Relaxed structures from a DFT study of S substituting for Rh at the coincidence interface of RhAl(110) with O-terminated α-quartz SiO2(0001)

They can include metastable forms and reference structures, such as a clean host or a free molecule. Learned potentials proposed many of the starting structures, and made any amorphous part.

A slab (Al61O72Rh61Si30, net moment 0.1 μB), relaxed in r2SCAN with the first 38 atoms held:
224
Lattice="0 8.4245 0 -14.8926 0 0 0 0 36.87" pbc="T T F"
Si -5.125 2.963 15.341
Si -7.641 7.001 15.289
Si -2.621 7.114 15.312
Si -10.2 2.523 15.372
Si -0.187 2.791 15.373
Si -12.622 6.789 15.406
O -1.437 8.027 15.895
O -3.936 3.695 16.121
O -11.61 2.44 16.175
O -14.025 6.661 16.205
O -8.972 6.839 16.205
O -6.437 7.47 16.239
O -1.427 2.673 16.416
O -6.325 2.757 16.416
O -9.073 2.814 16.507
O -14.063 3.468 16.507
O -3.625 6.866 16.564
O -11.574 7.216 16.624
Al -0.347 7.653 17.193
Al -12.498 3.417 17.413
Al -9.851 7.687 17.483
Al -3.614 3.521 17.828
Al -6.742 3.625 17.899
Al -0.682 3.595 17.859
Al -6.664 7.776 17.946
Al -9.608 3.59 18.023
Al -3.731 7.873 18.018
Rh -2.101 1.332 18.122
Al -12.581 7.77 18.12
Rh -14.122 1.272 18.214
Rh -8.294 1.284 18.189
Rh -11.154 1.368 18.217
Rh -5.258 1.433 18.183
Rh -11.219 5.459 18.215
Rh -14.065 5.607 18.196
Rh -8.239 5.644 18.19
Rh -5.18 5.597 18.221
Rh -2.212 5.625 18.195
O -2.748 1.035 6.499
O -8.441 1.498 6.644
O -6.133 5.412 6.629
O -11.156 5.581 6.606
O -4.101 1.055 6.682
O -13.625 1.512 6.816
O -1.945 4.703 6.779
O -10.155 6.409 7.566
O -5.231 6.356 7.579
O -12.614 2.352 7.748
O -7.538 2.222 7.768
Si -8.527 0.996 8.179
Si -3.429 1.278 8.244
Si -11.076 5.218 8.18
Si -6.108 5.15 8.224
Si -2.045 4.263 8.332
Si -13.467 1.123 8.382
O -2.779 2.786 8.406
O -10.401 3.88 8.715
O -7.964 8.015 8.657
O -12.764 8.184 8.821
O -2.747 8.321 8.808
O -5.371 3.909 8.883
O -9.788 1.351 9.118
O -0.623 3.973 9.095
O -2.641 5.585 9.111
O -4.756 1.387 9.219
O -7.346 5.526 9.182
O -12.264 5.623 9.19
O -14.657 1.445 9.416
Si -10.3 2.714 9.815
Si -7.878 6.905 9.822
Si -2.874 7.041 9.807
Si -12.75 6.986 9.907
Si -5.293 2.706 9.956
Si -0.333 2.789 10.14
O -11.738 2.401 10.496
O -9.327 6.581 10.476
O -14.213 6.782 10.521
O -4.343 6.965 10.496
O -6.757 2.419 10.594
O -1.68 2.394 10.93
O -9.27 3.175 10.968
O -1.808 7.322 11.014
O -6.887 7.451 10.973
O -4.26 3.161 11.121
O -11.749 7.338 11.13
O -14.117 3.274 11.21
Si -5.421 7.315 11.644
Si -12.655 2.884 11.743
Si -7.828 2.985 11.664
Si -10.258 7.103 11.69
Si -0.36 7.159 11.691
Si -2.862 2.932 11.886
O -9.689 0.086 12.223
O -7.355 4.411 12.237
O -5.077 0.289 12.391
O -12.021 4.199 12.415
O -14.748 0.049 12.515
O -2.446 4.348 12.542
O -12.723 1.698 12.84
O -0.383 5.97 12.783
O -5.463 6.132 12.751
O -7.978 1.952 12.9
O -10.267 6.045 12.927
O -3.006 1.811 13.03
Si -8.833 0.705 13.44
Si -6.4 4.995 13.406
Si -13.698 0.651 13.589
Si -4.081 0.746 13.584
Si -11.129 4.848 13.581
Si -1.36 4.96 13.559
O -5.506 3.807 14.016
O -0.426 3.775 14.144
O -3.324 7.839 14.069
O -7.843 8.046 14.074
O -10.203 3.737 14.289
O -12.767 7.931 14.273
O -9.878 1.15 14.602
O -7.311 5.573 14.606
O -12.121 5.423 14.739
O -14.468 1.421 14.797
O -4.812 1.446 14.835
O -2.077 5.683 14.8
Al -0.715 1.44 20.14
Al -6.709 1.46 20.131
Al -3.685 1.47 20.076
Rh -2.197 3.541 20.113
Rh -14.122 3.567 20.134
Al -6.685 5.683 20.122
Al -3.692 5.669 20.146
Al -0.725 5.674 20.11
Al -9.661 1.449 20.173
Al -12.635 1.46 20.169
Rh -11.139 3.545 20.19
Rh -8.152 3.576 20.159
Rh -5.187 3.571 20.154
Al -12.628 5.65 20.191
Al -9.667 5.678 20.161
Rh -14.131 7.743 20.194
Rh -11.119 7.767 20.19
Rh -8.165 7.78 20.188
Rh -5.188 7.797 20.159
Rh -2.219 7.798 20.165
Rh -5.185 1.471 22.246
Rh -2.208 1.477 22.246
Al -12.632 3.559 22.23
Al -9.66 3.568 22.235
Al -6.664 3.575 22.225
Al -3.697 3.569 22.198
Al -0.708 3.565 22.19
Rh -2.203 5.672 22.235
Al -12.636 7.775 22.235
Al -6.685 7.792 22.222
Al -3.684 7.794 22.211
Al -0.726 7.778 22.231
Rh -14.119 1.454 22.26
Rh -11.144 1.459 22.296
Rh -8.166 1.484 22.277
Rh -14.124 5.671 22.27
Rh -11.137 5.675 22.285
Rh -8.162 5.674 22.274
Rh -5.189 5.694 22.252
Al -9.643 7.781 22.255
Al -3.702 1.483 24.335
Al -0.717 1.464 24.339
Rh -14.115 3.569 24.334
Rh -5.189 3.594 24.335
Rh -2.205 3.585 24.305
Al -6.683 5.692 24.349
Al -3.692 5.689 24.322
Al -0.709 5.683 24.331
Rh -5.189 7.799 24.335
Rh -2.207 7.795 24.333
Al -12.642 1.458 24.385
Al -9.656 1.471 24.382
Al -6.663 1.481 24.361
Rh -11.14 3.573 24.367
Rh -8.164 3.58 24.36
Al -12.629 5.677 24.36
Al -9.646 5.68 24.378
Rh -14.128 7.78 24.361
Rh -11.144 7.782 24.368
Rh -8.165 7.8 24.357
Rh -14.141 1.442 26.431
Rh -11.144 1.457 26.445
Rh -8.158 1.478 26.437
Rh -5.177 1.504 26.422
Rh -2.202 1.501 26.375
Al -0.699 3.566 26.442
Rh -14.114 5.673 26.407
Rh -11.142 5.676 26.436
Rh -8.151 5.691 26.435
Rh -5.186 5.706 26.399
Rh -2.189 5.728 26.368
Al -12.631 3.558 26.488
Al -9.647 3.577 26.501
Al -6.67 3.593 26.496
Al -3.701 3.597 26.454
Al -12.654 7.778 26.502
Al -9.655 7.785 26.498
Al -6.68 7.811 26.477
Al -3.693 7.845 26.462
Al -0.77 7.828 26.605
Al -3.629 5.841 28.347
Rh -14.124 3.548 28.456
Rh -11.133 3.542 28.491
Rh -8.139 3.584 28.498
Rh -5.136 3.586 28.547
Rh -2.214 3.645 28.456
Rh -11.163 7.776 28.489
Rh -8.161 7.782 28.484
Rh -5.19 7.883 28.481
Al -12.732 1.426 28.629
Al -3.539 1.436 28.615
Al -9.639 1.459 28.625
Al -12.619 5.618 28.633
Al -0.647 5.565 28.552
Al -9.652 5.67 28.629
Rh -14.172 7.642 28.554
Rh -0.926 1.327 28.726
Al -6.647 1.507 28.658
Al -6.619 5.689 28.671
Al -1.681 7.795 29.767
Al -3.575 4.359 30.373
Rh -3.735 6.783 30.48

A slab (Al61O72Rh60SSi30, net moment 0.1 μB), relaxed in r2SCAN with the first 38 atoms held:
224
Lattice="0 8.4245 0 -14.8926 0 0 0 0 36.87" pbc="T T F"
Si -5.125 2.963 15.341
Si -7.641 7.001 15.289
Si -2.621 7.114 15.312
Si -10.2 2.523 15.372
Si -0.187 2.791 15.373
Si -12.622 6.789 15.406
O -1.437 8.027 15.895
O -3.936 3.695 16.121
O -11.61 2.44 16.175
O -14.025 6.661 16.205
O -8.972 6.839 16.205
O -6.437 7.47 16.239
O -1.427 2.673 16.416
O -6.325 2.757 16.416
O -9.073 2.814 16.507
O -14.063 3.468 16.507
O -3.625 6.866 16.564
O -11.574 7.216 16.624
Al -0.347 7.653 17.193
Al -12.498 3.417 17.413
Al -9.851 7.687 17.483
Al -3.614 3.521 17.828
Al -6.742 3.625 17.899
Al -0.682 3.595 17.859
Al -6.664 7.776 17.946
Al -9.608 3.59 18.023
Al -3.731 7.873 18.018
Rh -2.101 1.332 18.122
Al -12.581 7.77 18.12
Rh -14.122 1.272 18.214
Rh -8.294 1.284 18.189
Rh -11.154 1.368 18.217
Rh -5.258 1.433 18.183
Rh -11.219 5.459 18.215
Rh -14.065 5.607 18.196
Rh -8.239 5.644 18.19
Rh -5.18 5.597 18.221
Rh -2.212 5.625 18.195
O -2.748 1.036 6.499
O -8.439 1.5 6.645
O -6.135 5.409 6.628
O -11.153 5.582 6.606
O -4.101 1.056 6.682
O -13.623 1.513 6.815
O -1.944 4.703 6.779
O -10.154 6.41 7.567
O -5.232 6.354 7.576
O -12.614 2.353 7.749
O -7.538 2.225 7.77
Si -8.527 0.997 8.18
Si -3.429 1.279 8.244
Si -6.109 5.15 8.224
Si -11.075 5.219 8.18
Si -2.045 4.264 8.332
Si -13.467 1.124 8.382
O -2.779 2.787 8.406
O -10.401 3.881 8.716
O -7.963 8.016 8.658
O -12.765 8.185 8.82
O -2.747 8.322 8.808
O -5.371 3.91 8.884
O -9.788 1.351 9.118
O -0.624 3.974 9.095
O -2.642 5.586 9.11
O -4.756 1.388 9.219
O -7.346 5.526 9.182
O -12.265 5.624 9.189
O -14.658 1.446 9.415
Si -10.3 2.715 9.815
Si -7.878 6.906 9.822
Si -2.874 7.041 9.807
Si -12.751 6.986 9.907
Si -5.294 2.706 9.957
Si -0.334 2.789 10.14
O -11.738 2.402 10.496
O -9.327 6.581 10.476
O -14.214 6.782 10.521
O -4.344 6.966 10.496
O -6.757 2.419 10.594
O -1.681 2.394 10.93
O -9.271 3.175 10.969
O -1.808 7.322 11.014
O -6.887 7.452 10.974
O -4.26 3.161 11.122
O -11.75 7.338 11.13
O -14.118 3.273 11.21
Si -5.421 7.315 11.644
Si -12.656 2.884 11.743
Si -7.829 2.985 11.664
Si -10.259 7.104 11.69
Si -0.361 7.159 11.69
Si -2.863 2.931 11.886
O -9.689 0.086 12.223
O -7.355 4.411 12.238
O -5.077 0.289 12.391
O -12.022 4.199 12.415
O -14.748 0.049 12.514
O -2.445 4.347 12.542
O -12.723 1.697 12.84
O -0.383 5.97 12.782
O -5.463 6.132 12.752
O -7.978 1.952 12.901
O -10.267 6.045 12.926
O -3.006 1.811 13.031
Si -8.834 0.704 13.44
Si -6.4 4.995 13.406
Si -13.698 0.651 13.589
Si -4.081 0.746 13.585
Si -11.129 4.848 13.581
Si -1.36 4.96 13.558
O -5.506 3.806 14.017
O -0.426 3.776 14.144
O -3.324 7.839 14.069
O -7.843 8.046 14.074
O -10.203 3.737 14.289
O -12.767 7.931 14.273
O -9.878 1.15 14.602
O -7.311 5.573 14.606
O -12.121 5.423 14.739
O -14.468 1.421 14.796
O -4.812 1.446 14.835
O -2.077 5.683 14.799
Al -0.718 1.44 20.139
Al -6.706 1.459 20.133
Al -3.686 1.47 20.08
Rh -2.2 3.541 20.116
Rh -14.126 3.568 20.132
Al -6.683 5.682 20.125
Al -3.69 5.668 20.15
Al -0.728 5.674 20.113
Al -9.659 1.449 20.169
Al -12.636 1.461 20.164
Rh -11.14 3.546 20.183
Rh -8.148 3.575 20.158
Rh -5.185 3.569 20.157
Al -12.631 5.652 20.19
Al -9.666 5.678 20.162
Rh -14.135 7.74 20.187
Rh -11.116 7.767 20.184
Rh -8.161 7.779 20.188
Rh -5.186 7.797 20.164
Rh -2.222 7.8 20.173
Rh -14.123 1.452 22.244
Al -12.634 3.564 22.218
Al -9.66 3.571 22.224
Al -6.661 3.572 22.226
Al -3.697 3.567 22.205
Al -0.712 3.567 22.191
Rh -2.206 5.668 22.248
Al -12.636 7.776 22.223
Al -6.683 7.788 22.228
Al -3.684 7.79 22.222
Al -0.725 7.776 22.233
Rh -11.141 1.461 22.282
Rh -8.165 1.482 22.275
Rh -5.181 1.465 22.256
Rh -2.212 1.48 22.258
Rh -14.129 5.677 22.271
Rh -11.14 5.679 22.279
Rh -8.16 5.674 22.276
Rh -5.187 5.69 22.261
Al -9.641 7.78 22.251
Al -12.626 1.47 24.347
Al -0.722 1.466 24.329
Rh -14.117 3.573 24.308
Rh -8.168 3.578 24.35
Rh -5.188 3.577 24.341
Rh -2.208 3.585 24.33
Al -3.698 5.68 24.342
Rh -14.122 7.793 24.348
Rh -2.205 7.781 24.348
Al -9.661 1.472 24.373
Al -6.667 1.471 24.358
Al -3.693 1.471 24.361
Rh -11.14 3.59 24.352
Al -12.641 5.688 24.364
Al -9.658 5.688 24.374
Al -6.68 5.684 24.358
Al -0.707 5.686 24.36
Rh -11.144 7.785 24.354
Rh -8.163 7.797 24.358
Rh -5.184 7.789 24.357
Rh -14.123 1.489 26.367
Rh -11.152 1.47 26.42
Rh -8.165 1.471 26.43
Rh -5.188 1.493 26.438
Rh -2.19 1.471 26.405
Al -0.707 3.577 26.44
Rh -14.11 5.75 26.435
Rh -8.174 5.691 26.426
Rh -5.191 5.654 26.42
Rh -2.209 5.666 26.407
Al -12.628 3.597 26.451
Al -9.662 3.582 26.484
Al -6.708 3.578 26.465
Al -3.698 3.566 26.474
Rh -11.16 5.711 26.454
Al -12.644 7.811 26.515
Al -9.671 7.801 26.499
Al -6.672 7.789 26.479
Al -3.681 7.786 26.475
Al -0.669 7.831 26.579
Rh -14.13 3.684 28.417
Rh -11.146 3.572 28.46
Rh -8.166 3.577 28.487
Rh -5.213 3.562 28.54
Rh -2.25 3.571 28.522
Rh -2.143 7.674 28.532
Rh -8.159 7.782 28.474
Rh -5.181 7.785 28.456
Rh -11.205 7.906 28.545
Al -3.585 1.36 28.559
Al -12.795 1.511 28.597
Al -9.663 1.486 28.626
Al -6.683 1.463 28.644
Al -0.786 5.592 28.556
Al -9.673 5.686 28.619
Al -6.679 5.679 28.633
Al -3.713 5.718 28.561
Rh -0.512 1.411 28.679
Al -12.625 5.623 28.671
Al -14.791 7.92 29.773
Al -3.729 3.533 30.367
S -12.718 7.185 30.361

A slab (Al61O72Rh60SSi30, net moment 0.1 μB), relaxed in r2SCAN with the first 38 atoms held:
224
Lattice="0 8.4245 0 -14.8926 0 0 0 0 36.87" pbc="T T F"
Si -5.125 2.963 15.341
Si -7.641 7.001 15.289
Si -2.621 7.114 15.312
Si -10.2 2.523 15.372
Si -0.187 2.791 15.373
Si -12.622 6.789 15.406
O -1.437 8.027 15.895
O -3.936 3.695 16.121
O -11.61 2.44 16.175
O -14.025 6.661 16.205
O -8.972 6.839 16.205
O -6.437 7.47 16.239
O -1.427 2.673 16.416
O -6.325 2.757 16.416
O -9.073 2.814 16.507
O -14.063 3.468 16.507
O -3.625 6.866 16.564
O -11.574 7.216 16.624
Al -0.347 7.653 17.193
Al -12.498 3.417 17.413
Al -9.851 7.687 17.483
Al -3.614 3.521 17.828
Al -6.742 3.625 17.899
Al -0.682 3.595 17.859
Al -6.664 7.776 17.946
Al -9.608 3.59 18.023
Al -3.731 7.873 18.018
Rh -2.101 1.332 18.122
Al -12.581 7.77 18.12
Rh -14.122 1.272 18.214
Rh -8.294 1.284 18.189
Rh -11.154 1.368 18.217
Rh -5.258 1.433 18.183
Rh -11.219 5.459 18.215
Rh -14.065 5.607 18.196
Rh -8.239 5.644 18.19
Rh -5.18 5.597 18.221
Rh -2.212 5.625 18.195
O -2.747 1.034 6.499
O -8.439 1.5 6.645
O -6.138 5.407 6.628
O -11.155 5.582 6.606
O -4.1 1.058 6.682
O -13.622 1.514 6.815
O -1.946 4.704 6.779
O -10.155 6.411 7.566
O -5.235 6.353 7.573
O -12.613 2.354 7.749
O -7.538 2.225 7.77
Si -8.527 0.998 8.18
Si -3.43 1.28 8.244
Si -6.111 5.149 8.223
Si -11.076 5.22 8.18
Si -2.046 4.265 8.332
Si -13.467 1.125 8.382
O -2.78 2.787 8.406
O -10.401 3.882 8.716
O -7.963 8.017 8.658
O -12.765 8.186 8.821
O -2.748 8.322 8.808
O -5.372 3.91 8.884
O -9.789 1.352 9.118
O -0.625 3.974 9.095
O -2.643 5.586 9.11
O -4.756 1.388 9.219
O -7.347 5.527 9.182
O -12.266 5.625 9.189
O -14.659 1.447 9.414
Si -10.301 2.716 9.815
Si -7.879 6.906 9.822
Si -2.875 7.042 9.808
Si -12.751 6.987 9.907
Si -5.294 2.707 9.957
Si -0.334 2.79 10.139
O -11.739 2.403 10.496
O -9.328 6.582 10.475
O -14.215 6.784 10.52
O -4.345 6.966 10.496
O -6.758 2.419 10.594
O -1.681 2.394 10.929
O -9.271 3.176 10.969
O -1.809 7.322 11.014
O -6.888 7.451 10.975
O -4.261 3.161 11.121
O -11.751 7.338 11.13
O -14.118 3.274 11.21
Si -5.422 7.315 11.645
Si -12.656 2.884 11.743
Si -7.829 2.985 11.664
Si -10.26 7.104 11.69
Si -0.361 7.159 11.69
Si -2.863 2.931 11.886
O -9.69 0.086 12.223
O -7.355 4.411 12.238
O -5.078 0.289 12.392
O -12.023 4.199 12.416
O -14.749 0.049 12.515
O -2.446 4.347 12.542
O -12.724 1.697 12.839
O -0.383 5.969 12.782
O -5.463 6.131 12.752
O -7.979 1.951 12.9
O -10.268 6.045 12.926
O -3.006 1.81 13.03
Si -8.834 0.704 13.44
Si -6.4 4.995 13.406
Si -13.699 0.651 13.589
Si -4.081 0.746 13.585
Si -11.13 4.847 13.581
Si -1.36 4.96 13.558
O -5.506 3.806 14.016
O -0.426 3.775 14.144
O -3.324 7.839 14.069
O -7.843 8.045 14.074
O -10.203 3.737 14.288
O -12.768 7.931 14.273
O -9.878 1.15 14.603
O -7.311 5.573 14.606
O -12.121 5.423 14.739
O -14.468 1.421 14.796
O -4.811 1.446 14.835
O -2.077 5.683 14.799
Al -0.719 1.442 20.141
Al -6.708 1.46 20.13
Al -3.684 1.47 20.079
Rh -2.199 3.542 20.119
Rh -14.127 3.569 20.135
Al -6.683 5.683 20.123
Al -3.69 5.668 20.149
Al -0.728 5.675 20.113
Al -12.638 1.464 20.166
Al -9.66 1.45 20.168
Rh -11.142 3.547 20.186
Rh -8.149 3.576 20.156
Rh -5.185 3.57 20.158
Al -12.632 5.652 20.189
Al -9.666 5.679 20.159
Rh -14.134 7.744 20.193
Rh -11.119 7.769 20.186
Rh -8.163 7.78 20.185
Rh -5.187 7.795 20.161
Rh -2.22 7.799 20.173
Al -12.637 3.565 22.225
Al -9.662 3.572 22.225
Al -6.662 3.574 22.224
Al -3.695 3.566 22.206
Al -0.711 3.567 22.196
Al -12.634 7.779 22.223
Al -9.64 7.782 22.249
Al -6.684 7.788 22.222
Al -3.688 7.791 22.213
Al -0.727 7.779 22.231
Rh -14.123 1.459 22.258
Rh -11.143 1.463 22.285
Rh -8.166 1.484 22.27
Rh -5.184 1.465 22.25
Rh -2.21 1.478 22.261
Rh -14.128 5.675 22.276
Rh -11.141 5.68 22.279
Rh -8.16 5.674 22.271
Rh -5.186 5.69 22.262
Rh -2.206 5.668 22.253
Al -6.674 1.474 24.348
Al -0.717 1.472 24.347
Rh -14.118 3.576 24.338
Rh -8.169 3.582 24.347
Rh -5.186 3.577 24.341
Rh -2.205 3.577 24.34
Al -3.696 5.681 24.344
Rh -5.185 7.793 24.35
Rh -2.211 7.789 24.347
Al -12.633 1.471 24.362
Al -9.655 1.475 24.366
Al -3.699 1.475 24.351
Rh -11.144 3.582 24.355
Al -12.634 5.686 24.359
Al -9.652 5.687 24.362
Al -6.678 5.688 24.352
Al -0.717 5.683 24.351
Rh -14.125 7.795 24.352
Rh -11.144 7.793 24.355
Rh -8.16 7.799 24.354
Rh -14.117 1.477 26.421
Rh -11.144 1.479 26.424
Rh -8.169 1.477 26.423
Rh -5.203 1.484 26.421
Rh -2.19 1.482 26.419
Rh -14.122 5.692 26.416
Rh -11.144 5.69 26.418
Rh -8.164 5.695 26.419
Rh -5.188 5.675 26.42
Rh -2.205 5.675 26.42
Al -12.633 3.584 26.486
Al -9.655 3.585 26.489
Al -6.704 3.583 26.464
Al -3.696 3.572 26.464
Al -0.69 3.581 26.462
Al -12.633 7.796 26.487
Al -9.655 7.797 26.488
Al -6.677 7.796 26.495
Al -3.698 7.804 26.473
Al -0.717 7.794 26.491
Rh -14.13 3.591 28.483
Rh -11.145 3.587 28.48
Rh -8.159 3.589 28.484
Rh -5.201 3.588 28.526
Rh -2.195 3.588 28.524
Al -3.696 5.699 28.488
Rh -14.126 7.796 28.482
Rh -11.145 7.8 28.476
Rh -8.161 7.795 28.486
Rh -5.141 7.883 28.529
Rh -2.254 7.883 28.527
Al -12.633 1.487 28.632
Al -9.656 1.486 28.63
Al -3.696 1.519 28.554
Al -12.627 5.689 28.624
Al -9.661 5.689 28.624
Al -6.677 5.71 28.624
Al -0.719 5.71 28.622
Al -6.691 1.477 28.662
Al -0.703 1.476 28.66
S -3.698 7.063 30.311
Al -3.698 3.84 30.367

A slab (Al61O72Rh61Si30, net moment 0.1 μB), relaxed in r2SCAN with the first 38 atoms held:
224
Lattice="0 8.4245 0 -14.8926 0 0 0 0 36.87" pbc="T T F"
Si -5.125 2.963 15.341
Si -7.641 7.001 15.289
Si -2.621 7.114 15.312
Si -10.2 2.523 15.372
Si -0.187 2.791 15.373
Si -12.622 6.789 15.406
O -1.437 8.027 15.895
O -3.936 3.695 16.121
O -11.61 2.44 16.175
O -14.025 6.661 16.205
O -8.972 6.839 16.205
O -6.437 7.47 16.239
O -1.427 2.673 16.416
O -6.325 2.757 16.416
O -9.073 2.814 16.507
O -14.063 3.468 16.507
O -3.625 6.866 16.564
O -11.574 7.216 16.624
Al -0.347 7.653 17.193
Al -12.498 3.417 17.413
Al -9.851 7.687 17.483
Al -3.614 3.521 17.828
Al -6.742 3.625 17.899
Al -0.682 3.595 17.859
Al -6.664 7.776 17.946
Al -9.608 3.59 18.023
Al -3.731 7.873 18.018
Rh -2.101 1.332 18.122
Al -12.581 7.77 18.12
Rh -14.122 1.272 18.214
Rh -8.294 1.284 18.189
Rh -11.154 1.368 18.217
Rh -5.258 1.433 18.183
Rh -11.219 5.459 18.215
Rh -14.065 5.607 18.196
Rh -8.239 5.644 18.19
Rh -5.18 5.597 18.221
Rh -2.212 5.625 18.195
O -2.749 1.035 6.499
O -8.441 1.498 6.644
O -6.134 5.412 6.629
O -11.154 5.582 6.607
O -4.102 1.055 6.682
O -13.624 1.512 6.815
O -1.946 4.704 6.779
O -10.154 6.41 7.567
O -5.232 6.356 7.578
O -12.614 2.352 7.749
O -7.538 2.223 7.767
Si -8.527 0.996 8.18
Si -3.43 1.279 8.244
Si -11.075 5.219 8.18
Si -6.109 5.15 8.225
Si -2.045 4.263 8.332
Si -13.467 1.123 8.382
O -2.78 2.786 8.406
O -10.401 3.881 8.715
O -7.963 8.016 8.658
O -12.765 8.184 8.82
O -2.748 8.321 8.808
O -5.372 3.909 8.883
O -9.788 1.351 9.118
O -0.624 3.973 9.094
O -2.642 5.585 9.11
O -4.756 1.387 9.219
O -7.346 5.526 9.183
O -12.265 5.623 9.19
O -14.658 1.445 9.415
Si -10.3 2.715 9.815
Si -7.878 6.906 9.822
Si -2.874 7.041 9.807
Si -12.751 6.986 9.907
Si -5.294 2.707 9.957
Si -0.334 2.789 10.139
O -11.738 2.402 10.496
O -9.327 6.581 10.476
O -14.214 6.782 10.521
O -4.344 6.965 10.496
O -6.757 2.419 10.594
O -1.681 2.394 10.929
O -9.271 3.175 10.969
O -1.808 7.322 11.014
O -6.887 7.452 10.974
O -4.26 3.161 11.121
O -11.75 7.338 11.129
O -14.118 3.273 11.21
Si -5.421 7.315 11.645
Si -12.656 2.884 11.743
Si -7.829 2.985 11.664
Si -10.259 7.104 11.69
Si -0.361 7.159 11.69
Si -2.863 2.932 11.886
O -9.689 0.086 12.223
O -7.355 4.411 12.238
O -5.077 0.289 12.391
O -12.023 4.199 12.415
O -14.748 0.049 12.514
O -2.445 4.348 12.541
O -12.724 1.697 12.84
O -0.383 5.97 12.783
O -5.463 6.132 12.752
O -7.978 1.951 12.9
O -10.267 6.045 12.926
O -3.006 1.811 13.03
Si -8.834 0.704 13.44
Si -6.4 4.995 13.406
Si -13.698 0.651 13.589
Si -4.081 0.746 13.584
Si -11.13 4.848 13.581
Si -1.36 4.96 13.559
O -5.506 3.806 14.016
O -0.426 3.776 14.144
O -3.324 7.84 14.069
O -7.843 8.045 14.074
O -10.204 3.737 14.289
O -12.767 7.931 14.273
O -9.878 1.15 14.602
O -7.311 5.573 14.606
O -12.121 5.423 14.739
O -14.468 1.421 14.796
O -4.811 1.446 14.835
O -2.077 5.683 14.8
Al -0.717 1.442 20.142
Al -6.709 1.459 20.13
Al -3.684 1.47 20.078
Rh -2.197 3.541 20.116
Rh -14.125 3.569 20.136
Al -6.685 5.682 20.122
Al -3.69 5.667 20.147
Al -0.726 5.674 20.112
Al -12.637 1.463 20.168
Al -9.66 1.45 20.17
Rh -11.142 3.547 20.188
Rh -8.151 3.575 20.158
Rh -5.186 3.57 20.155
Al -12.63 5.652 20.19
Al -9.668 5.678 20.16
Rh -14.132 7.744 20.194
Rh -11.119 7.769 20.187
Rh -8.164 7.78 20.186
Rh -5.187 7.795 20.159
Rh -2.219 7.798 20.17
Rh -5.184 1.466 22.245
Al -12.636 3.564 22.23
Al -9.662 3.571 22.23
Al -6.663 3.573 22.224
Al -3.694 3.565 22.204
Al -0.71 3.565 22.197
Rh -2.204 5.666 22.245
Al -12.632 7.778 22.226
Al -6.685 7.788 22.221
Al -3.688 7.791 22.209
Al -0.726 7.779 22.229
Rh -14.122 1.458 22.261
Rh -11.143 1.462 22.289
Rh -8.166 1.483 22.273
Rh -2.209 1.479 22.256
Rh -14.125 5.674 22.276
Rh -11.141 5.679 22.284
Rh -8.163 5.674 22.271
Rh -5.187 5.688 22.253
Al -9.642 7.782 22.252
Al -3.699 1.475 24.346
Rh -14.118 3.573 24.343
Rh -5.185 3.577 24.335
Rh -2.205 3.577 24.334
Al -6.687 5.686 24.339
Al -3.696 5.681 24.331
Al -0.708 5.68 24.339
Rh -5.188 7.792 24.336
Rh -2.207 7.788 24.333
Al -12.633 1.47 24.368
Al -9.654 1.475 24.372
Al -6.669 1.474 24.353
Al -0.721 1.472 24.352
Rh -11.144 3.58 24.362
Rh -8.167 3.58 24.353
Al -12.635 5.684 24.369
Al -9.65 5.684 24.372
Rh -14.122 7.794 24.355
Rh -11.144 7.792 24.362
Rh -8.163 7.798 24.357
Rh -14.119 1.477 26.427
Rh -11.144 1.476 26.432
Rh -8.166 1.477 26.429
Rh -5.192 1.481 26.414
Rh -2.2 1.479 26.41
Rh -14.127 5.687 26.423
Rh -11.143 5.689 26.428
Rh -8.158 5.691 26.426
Rh -5.204 5.679 26.384
Rh -2.189 5.68 26.385
Al -12.636 3.583 26.496
Al -9.651 3.584 26.498
Al -6.69 3.58 26.474
Al -3.695 3.563 26.476
Al -0.704 3.579 26.471
Al -12.634 7.792 26.494
Al -9.653 7.793 26.495
Al -6.675 7.799 26.492
Al -3.698 7.816 26.454
Al -0.716 7.797 26.488
Al -3.698 5.728 28.346
Rh -14.145 3.591 28.489
Rh -11.143 3.583 28.487
Rh -8.143 3.59 28.491
Rh -5.191 3.559 28.521
Rh -2.202 3.557 28.52
Rh -14.128 7.787 28.485
Rh -11.144 7.795 28.487
Rh -8.158 7.788 28.487
Rh -5.149 7.85 28.494
Rh -2.242 7.851 28.489
Al -12.639 1.482 28.63
Al -9.648 1.481 28.63
Al -6.666 1.466 28.649
Al -0.726 1.464 28.648
Al -12.641 5.686 28.623
Al -9.646 5.687 28.623
Al -3.697 1.489 28.669
Al -6.626 5.71 28.671
Al -0.772 5.71 28.673
Al -3.692 4.231 30.384
Rh -3.68 6.589 30.48
